Relaxed surfaces of Ta13Ti3Hg4 (Pmm2)

Miller indices refer to the conventional cell with roughly a = 6.6 Å, b = 3.3 Å, c = 16.7 Å. A slab's termination, or an adsorbate's site, needn't be the most stable one. Unless it was free, the lattice is the bulk crystal's, which may come from another functional.

A (001) slab (4 Hg, 13 Ta and 3 Ti atoms), relaxed in PBEsol with the first 8 atoms held:
20
Lattice="3.291 0 0 0 6.5704 0 0 0 29.5968" pbc="T T F"
Ta 0 3.285 12.347
Ta 0 0 12.351
Ta 1.646 1.646 14.019
Ta 1.646 4.924 14.019
Ta 0 3.285 15.645
Ta 0 0 15.651
Ta 1.646 1.642 17.307
Ta 1.646 4.929 17.307
Hg 1.646 1.604 7.435
Hg 1.646 4.966 7.435
Ti 0 0 9.185
Ta 0 3.285 9.23
Ta 1.646 1.636 10.742
Ta 1.646 4.934 10.742
Ta 0 0 18.904
Ta 0 3.285 18.904
Ti 1.646 1.645 20.453
Ti 1.646 4.926 20.453
Hg 0 0 22.169
Hg 0 3.285 22.173
